Relaxed point defects in SnNb2O6 (C2/c)

Each is one defect in a periodic cell, named by the atoms that it adds and removes. Nearby atoms may have rearranged, and its site needn't be the most stable one. Unless it was free, the lattice is the bulk crystal's, which may come from another functional.

W in place of one Nb atom (Nb15O48Sn8W, charge -1, atomic moments summing to 1.9 μB), loosely relaxed in r2SCAN:
72
Lattice="8.476 2.4448 5.5425 8.6987 2.4448 -5.6301 0.1113 9.779 -5.5863" pbc="T T T"
O 7.553 11.86 -8.912
O 6.341 9.579 -8.02
Sn 8.704 6.207 -7.033
Sn 8.755 11.112 -7.026
Nb 5.799 8.515 -6.591
O 12.473 11.939 -6.503
O 3.91 9.478 -6.418
O 7.468 7.709 -6.105
O 11.137 9.571 -6.034
O 14.856 12.429 -5.275
O 6.268 5.093 -5.241
O 6.275 9.986 -5.224
O 9.886 6.938 -5.134
O 1.321 9.402 -5.089
O 9.884 11.84 -5.132
O 4.918 7.657 -4.772
O 13.5 10.1 -4.833
Nb 11.571 6.141 -4.701
Nb 2.989 8.583 -4.659
Nb 11.579 11.071 -4.721
Sn 8.658 3.58 -4.272
Sn 8.657 8.46 -4.249
Nb 5.738 6.152 -3.793
Nb 14.326 8.595 -3.844
Nb 5.749 11.041 -3.789
Nb 14.352 13.494 -3.831
O 3.836 5.192 -3.656
O 12.43 7.656 -3.69
O 12.446 12.539 -3.687
O 3.827 10.1 -3.595
O 15.996 9.409 -3.369
O 7.408 6.956 -3.324
O 7.405 11.858 -3.306
O 11.126 5.093 -3.186
O 2.5 7.542 -3.181
O 11.102 9.99 -3.238
O 14.797 7.122 -2.501
O 6.203 4.678 -2.444
O 6.207 9.566 -2.44
O 9.931 2.852 -2.321
O 1.254 5.263 -2.305
O 9.841 7.71 -2.341
O 4.874 2.123 -1.978
O 13.431 4.54 -1.995
O 4.854 7.013 -1.985
O 13.458 9.468 -2.023
Nb 2.933 1.191 -1.871
W 11.569 3.648 -1.948
Nb 2.933 6.059 -1.858
Nb 11.509 8.522 -1.932
Sn 8.59 6.193 -1.462
Sn 8.601 11.094 -1.433
Nb 5.699 3.617 -0.997
Nb 14.273 6.079 -1.043
Nb 5.684 8.512 -0.996
O 12.379 7.019 -0.912
O 3.787 4.57 -0.835
O 15.965 5.282 -0.566
O 7.37 2.821 -0.525
O 11.105 4.638 -0.471
O 7.355 7.697 -0.535
O 2.438 2.216 -0.372
O 11.027 9.572 -0.434
O 6.163 5.094 0.348
O 9.791 6.917 0.432
O 4.814 2.755 0.817
O 13.41 5.209 0.771
Nb 11.475 6.136 0.859
Sn 8.559 8.445 1.34
Sn 8.549 3.575 1.362
O 10.985 5.093 2.362
O 9.743 2.812 3.243

W in place of one Nb atom (Nb15O48Sn8W, charge -3), loosely relaxed in r2SCAN:
72
Lattice="8.476 2.4448 5.5425 8.6987 2.4448 -5.6301 0.1113 9.779 -5.5863" pbc="T T T"
O 7.476 11.811 -8.847
O 6.33 9.552 -8.007
O 9.822 12.373 -7.918
Sn 8.735 6.208 -6.978
Sn 8.444 10.998 -6.986
W 11.178 12.891 -6.764
Nb 5.781 8.529 -6.551
O 12.776 11.897 -6.631
O 3.887 9.469 -6.468
O 7.466 7.71 -6.093
O 11.119 9.614 -6.083
O 9.884 12.136 -5.339
O 14.934 12.366 -5.261
O 6.294 5.107 -5.22
O 6.234 9.993 -5.214
O 9.913 6.925 -5.129
O 1.291 9.4 -5.097
Nb 11.703 11.175 -4.984
O 4.917 7.635 -4.769
O 13.557 10.072 -4.817
Nb 2.979 8.628 -4.64
Nb 11.546 6.036 -4.521
Sn 8.701 8.462 -4.252
Sn 8.612 3.522 -4.207
Nb 14.288 13.438 -3.874
Nb 5.781 6.154 -3.799
Nb 14.353 8.602 -3.828
O 12.435 7.62 -3.668
O 3.861 10.035 -3.691
Nb 5.664 11.029 -3.724
O 12.465 12.574 -3.671
O 3.879 5.222 -3.62
O 16.025 9.407 -3.367
O 7.455 6.949 -3.296
O 11.034 10.044 -3.308
O 7.402 11.839 -3.344
O 2.518 7.532 -3.192
O 10.985 5.061 -3.134
O 14.826 7.138 -2.472
O 6.361 9.52 -2.48
O 6.234 4.66 -2.442
O 9.868 7.711 -2.369
O 1.269 5.264 -2.276
Nb 11.481 8.72 -2.056
O 13.525 4.56 -2.02
O 4.916 6.986 -1.956
O 13.464 9.474 -2.027
Nb 2.904 1.226 -1.881
O 4.882 2.111 -1.949
Nb 2.948 6.052 -1.861
Sn 8.696 6.183 -1.488
Sn 8.565 11.143 -1.464
Nb 14.203 6.056 -1.077
Nb 5.615 3.642 -1.011
Nb 5.836 8.461 -1.044
O 3.794 4.566 -0.859
O 12.382 7.02 -0.874
O 7.287 2.829 -0.471
O 15.923 5.275 -0.533
O 7.502 7.677 -0.518
O 11.036 9.59 -0.456
O 2.434 2.201 -0.349
O 10.926 4.717 -0.308
O 6.162 5.098 0.364
O 9.826 7.013 0.49
O 13.406 5.195 0.773
Nb 11.504 6.234 0.843
O 4.772 2.756 0.85
Sn 8.422 3.639 1.361
Sn 8.556 8.479 1.361
O 11.035 5.147 2.399
O 9.723 2.846 3.215

W in place of one Nb atom (Nb15O48Sn8W, charge -2, atomic moments summing to 0.9 μB), loosely relaxed in r2SCAN:
72
Lattice="8.476 2.4448 5.5425 8.6987 2.4448 -5.6301 0.1113 9.779 -5.5863" pbc="T T T"
O 7.553 11.869 -8.895
O 6.354 9.587 -8.002
Sn 8.688 6.214 -7.032
Sn 8.734 11.128 -7.04
Nb 5.79 8.53 -6.568
O 12.485 11.962 -6.471
O 3.914 9.491 -6.393
O 7.466 7.716 -6.091
O 11.138 9.578 -6.025
O 14.874 12.437 -5.255
O 6.283 5.104 -5.228
O 6.286 9.988 -5.207
O 9.87 6.942 -5.119
O 1.305 9.406 -5.071
O 9.878 11.852 -5.118
O 4.92 7.656 -4.769
O 13.504 10.101 -4.824
Nb 11.561 6.139 -4.727
Nb 2.982 8.582 -4.691
Nb 11.569 11.066 -4.747
Sn 8.631 3.589 -4.287
Sn 8.635 8.459 -4.246
Nb 5.718 6.148 -3.772
Nb 14.314 8.593 -3.819
Nb 5.735 11.038 -3.767
Nb 14.339 13.493 -3.809
O 12.434 7.655 -3.672
O 12.454 12.537 -3.663
O 3.848 5.198 -3.635
O 3.827 10.092 -3.571
O 15.996 9.413 -3.355
O 7.404 6.959 -3.304
O 7.401 11.862 -3.295
O 11.126 5.099 -3.186
O 2.5 7.55 -3.171
O 11.101 10.007 -3.222
O 14.809 7.123 -2.492
O 6.216 4.679 -2.433
O 6.212 9.575 -2.421
O 9.931 2.864 -2.306
O 1.242 5.268 -2.286
O 9.83 7.715 -2.328
O 4.877 2.137 -1.97
W 11.57 3.658 -1.967
O 13.425 4.552 -1.992
O 4.86 7.032 -1.975
Nb 11.501 8.54 -1.957
O 13.461 9.48 -2.017
Nb 2.926 1.203 -1.898
Nb 2.921 6.077 -1.887
Sn 8.567 6.202 -1.47
Sn 8.583 11.103 -1.435
Nb 5.687 3.636 -0.975
Nb 14.257 6.102 -1.019
Nb 5.677 8.524 -0.969
O 12.385 7.031 -0.892
O 3.791 4.585 -0.818
O 15.961 5.284 -0.554
O 7.368 2.83 -0.51
O 11.103 4.656 -0.471
O 7.358 7.707 -0.521
O 2.435 2.223 -0.37
O 11.019 9.572 -0.427
O 6.172 5.104 0.361
O 9.779 6.926 0.456
O 4.812 2.755 0.826
O 13.415 5.211 0.779
Nb 11.462 6.131 0.831
Sn 8.543 8.449 1.342
Sn 8.529 3.578 1.364
O 10.987 5.102 2.369
O 9.727 2.821 3.258

W in place of one Nb atom (Nb15O48Sn8W, atomic moments summing to 0.9 μB), loosely relaxed in r2SCAN:
72
Lattice="8.476 2.4448 5.5425 8.6987 2.4448 -5.6301 0.1113 9.779 -5.5863" pbc="T T T"
O 7.551 11.865 -8.908
O 6.339 9.587 -8.019
Sn 8.707 6.206 -7.035
Sn 8.731 11.106 -7.013
Nb 5.803 8.514 -6.595
O 12.477 11.972 -6.51
O 3.909 9.475 -6.414
O 7.465 7.706 -6.109
O 11.138 9.602 -6.053
O 14.861 12.427 -5.273
O 6.267 5.076 -5.233
O 6.278 9.983 -5.227
O 9.895 6.936 -5.138
O 1.32 9.406 -5.088
O 9.899 11.854 -5.132
O 4.914 7.647 -4.778
O 13.488 10.104 -4.844
Nb 11.57 6.147 -4.692
Nb 2.991 8.604 -4.65
Nb 11.573 11.069 -4.686
Sn 8.628 3.589 -4.301
Sn 8.656 8.457 -4.242
Nb 14.322 8.612 -3.853
Nb 5.737 6.156 -3.799
Nb 5.759 11.047 -3.799
Nb 14.356 13.496 -3.837
O 12.425 7.663 -3.685
O 12.44 12.533 -3.686
O 3.832 5.196 -3.648
O 3.822 10.1 -3.592
O 15.989 9.41 -3.369
O 7.407 6.953 -3.327
O 7.406 11.863 -3.306
O 11.132 5.088 -3.168
O 2.494 7.54 -3.204
O 11.08 9.998 -3.243
O 14.782 7.12 -2.495
O 6.201 4.682 -2.436
O 9.858 7.701 -2.351
O 6.207 9.577 -2.441
O 9.945 2.868 -2.296
O 1.265 5.264 -2.303
O 4.868 2.127 -1.978
O 13.422 4.545 -2.002
O 4.854 7.02 -1.99
O 13.445 9.474 -2.033
Nb 2.931 1.193 -1.852
W 11.553 3.642 -1.94
Nb 11.521 8.502 -1.903
Nb 2.938 6.06 -1.85
Sn 8.594 6.186 -1.463
Sn 8.613 11.083 -1.444
Nb 14.279 6.07 -1.053
Nb 5.7 3.616 -0.999
Nb 5.694 8.514 -1.004
O 12.38 7.026 -0.899
O 3.773 4.58 -0.831
O 15.959 5.274 -0.564
O 7.365 2.821 -0.519
O 11.109 4.631 -0.459
O 7.353 7.695 -0.545
O 11.021 9.58 -0.454
O 2.435 2.218 -0.36
O 6.148 5.095 0.352
O 9.797 6.914 0.43
O 4.805 2.758 0.821
O 13.405 5.203 0.769
Nb 11.473 6.129 0.879
Sn 8.567 8.445 1.339
Sn 8.556 3.587 1.372
O 10.979 5.095 2.377
O 9.744 2.816 3.243

W in place of one Nb atom (Nb39O120Sn20W, charge +1), loosely relaxed in r2SCAN:
180
Lattice="8.3647 2.4448 11.1288 -8.81 2.4448 11.2164 -0.2227 -9.779 11.1726" pbc="T T T"
O 1.269 0.4 3.33
Sn -0.086 -1.135 4.214
O -1.326 0.374 5.1
O 1.102 -0.377 6.087
O -3.895 0.313 6.439
Nb 2.758 -1.185 6.566
Sn -0.138 -3.754 6.984
Sn -0.148 1.137 6.995
Nb -3.052 -1.174 7.415
O 3.616 0.306 7.513
O -1.395 -0.37 7.897
O 2.251 -2.232 7.998
O -2.603 -2.658 8.77
O 1.059 -4.522 8.875
O 1.057 0.368 8.867
O -3.952 -0.319 9.235
Nb 2.717 1.166 9.337
Nb 2.721 -3.726 9.353
Sn -0.191 -6.029 9.78
Sn -0.194 -1.14 9.781
Nb -3.104 -3.719 10.209
Nb -3.104 1.168 10.208
O 3.563 -0.316 10.317
O -5.02 2.136 10.379
O -1.441 -4.519 10.686
O -1.444 0.37 10.689
O 2.216 -2.658 10.786
O -6.379 -0.203 10.827
O 2.219 2.241 10.767
O 5.933 0.211 11.523
O -2.657 -2.238 11.567
O 1.006 -5.281 11.679
O 1.006 -0.371 11.661
O -7.586 2.078 11.72
O -4.011 -4.575 12.024
O 4.581 -2.131 11.98
O -4.01 0.324 12.034
Nb 2.67 -6.071 12.136
Nb 2.666 -1.17 12.139
Nb -5.927 1.264 12.174
Sn -0.287 -8.635 12.51
Sn -0.252 -3.755 12.569
Sn -0.245 1.137 12.571
Nb -3.166 -6.062 13
Nb -3.159 -1.17 13.003
Nb 5.439 1.277 12.963
O 3.505 -4.586 13.11
O 3.521 0.315 13.112
O -5.082 -2.12 13.16
O -5.104 2.781 13.206
O 7.112 2.083 13.44
O -1.502 -5.264 13.476
O -1.499 -0.371 13.481
O 2.196 -7.169 13.601
O 2.161 -2.241 13.575
O -6.429 0.218 13.618
O 2.165 2.649 13.572
O 5.889 -0.206 14.317
O -2.712 -7.542 14.357
O 0.95 -4.532 14.448
O -2.716 -2.651 14.36
O 0.958 0.364 14.449
O -2.717 2.236 14.357
O -7.639 -2.067 14.5
O -4.059 -5.204 14.818
O 4.528 -2.77 14.776
O -4.064 -0.308 14.821
O 4.536 2.127 14.775
W 2.645 -8.603 14.89
Nb 2.605 -3.722 14.924
Nb 2.615 1.169 14.929
Nb -5.977 -1.274 14.972
Sn -0.318 -6.039 15.34
Sn -0.287 -1.15 15.349
Nb 5.374 -1.276 15.75
Nb -3.216 -8.603 15.796
Nb -3.215 -3.718 15.798
Nb -3.194 1.16 15.796
O 3.45 -5.225 15.899
O 3.458 -0.322 15.907
O -5.164 2.204 15.886
O -5.134 -2.753 15.953
O 7.033 -2.076 16.232
O 2.165 -7.596 16.283
O -1.552 -4.528 16.263
O -1.543 0.368 16.254
O -6.483 -5.095 16.413
O 2.105 -2.665 16.368
O -6.48 -0.179 16.395
O 2.107 2.236 16.365
O 5.808 -4.692 17.105
O 5.824 0.206 17.106
O -2.786 2.643 17.141
O -2.766 -7.127 17.155
O 0.905 -5.305 17.225
O -2.766 -2.234 17.153
O 0.891 -0.38 17.242
O -7.693 -2.81 17.29
O 4.458 -7.029 17.56
O -4.118 -4.571 17.614
O 4.471 -2.134 17.569
O -4.132 0.329 17.588
Nb 2.582 -6.046 17.723
Nb 2.553 -1.176 17.723
Nb 2.554 3.715 17.724
Nb -6.036 -3.618 17.77
Sn -0.346 -3.776 18.142
Sn -0.35 1.132 18.157
Nb 5.321 -3.612 18.546
Nb -3.272 -6.06 18.591
Nb -3.28 -1.166 18.584
Nb -3.275 3.709 18.588
O -5.192 -7.018 18.748
O 3.389 -4.579 18.697
O -5.197 -2.121 18.746
O 3.393 0.315 18.702
O 6.982 -2.822 19.022
O 2.058 -7.148 19.12
O -1.611 -5.26 19.064
O -1.621 -0.365 19.058
O -6.54 -4.678 19.211
O 2.051 -2.24 19.162
O 2.047 2.652 19.163
O -2.825 -7.543 19.947
O 5.758 -5.102 19.895
O -2.833 -2.648 19.942
O -2.826 2.236 19.941
O 0.845 -4.53 20.033
O 0.835 0.37 20.037
O -7.75 -6.963 20.087
O 4.415 -7.652 20.354
O -4.173 -5.204 20.408
O 4.417 -2.767 20.357
O -4.18 -0.312 20.401
Nb 2.491 -3.712 20.524
Nb 2.495 1.169 20.516
Nb -6.089 -6.163 20.561
Sn -0.415 -6.031 20.948
Sn -0.419 -1.139 20.947
Sn -0.413 3.751 20.941
Nb 5.25 -6.16 21.333
Nb -3.322 -3.718 21.381
Nb -3.33 1.173 21.382
O 3.348 -5.204 21.491
O 3.342 -0.315 21.494
O -5.253 -2.771 21.557
O 6.93 -6.951 21.819
O -1.665 -4.52 21.859
O -1.672 0.369 21.857
O -6.596 -5.102 22.007
O 1.985 -2.652 21.958
O -2.879 -7.128 22.742
O 5.717 -4.69 22.696
O -2.882 -2.241 22.739
O 0.781 -5.262 22.832
O 0.776 -0.371 22.832
O 4.365 -7.022 23.155
O -4.231 -4.582 23.205
Nb 2.442 -6.063 23.309
Nb 2.438 -1.167 23.313
Sn -0.467 -3.751 23.742
Sn -0.477 1.136 23.739
Nb -3.373 -6.064 24.175
Nb -3.384 -1.171 24.175
O 3.284 -4.573 24.285
O -1.729 -5.255 24.659
O -1.724 -0.376 24.653
O 1.937 -2.233 24.75
O -2.942 -2.671 25.525
O 0.726 -4.519 25.627
O -4.319 -5.231 26.003
Nb 2.386 -3.717 26.104
Sn -0.515 -6.03 26.538
Sn -0.521 -1.137 26.538
Nb -3.438 -3.718 26.97
O 3.234 -5.205 27.081
O -1.788 -4.532 27.446
O 0.668 -5.264 28.419
Sn -0.582 -3.758 29.328
O -1.839 -5.268 30.235
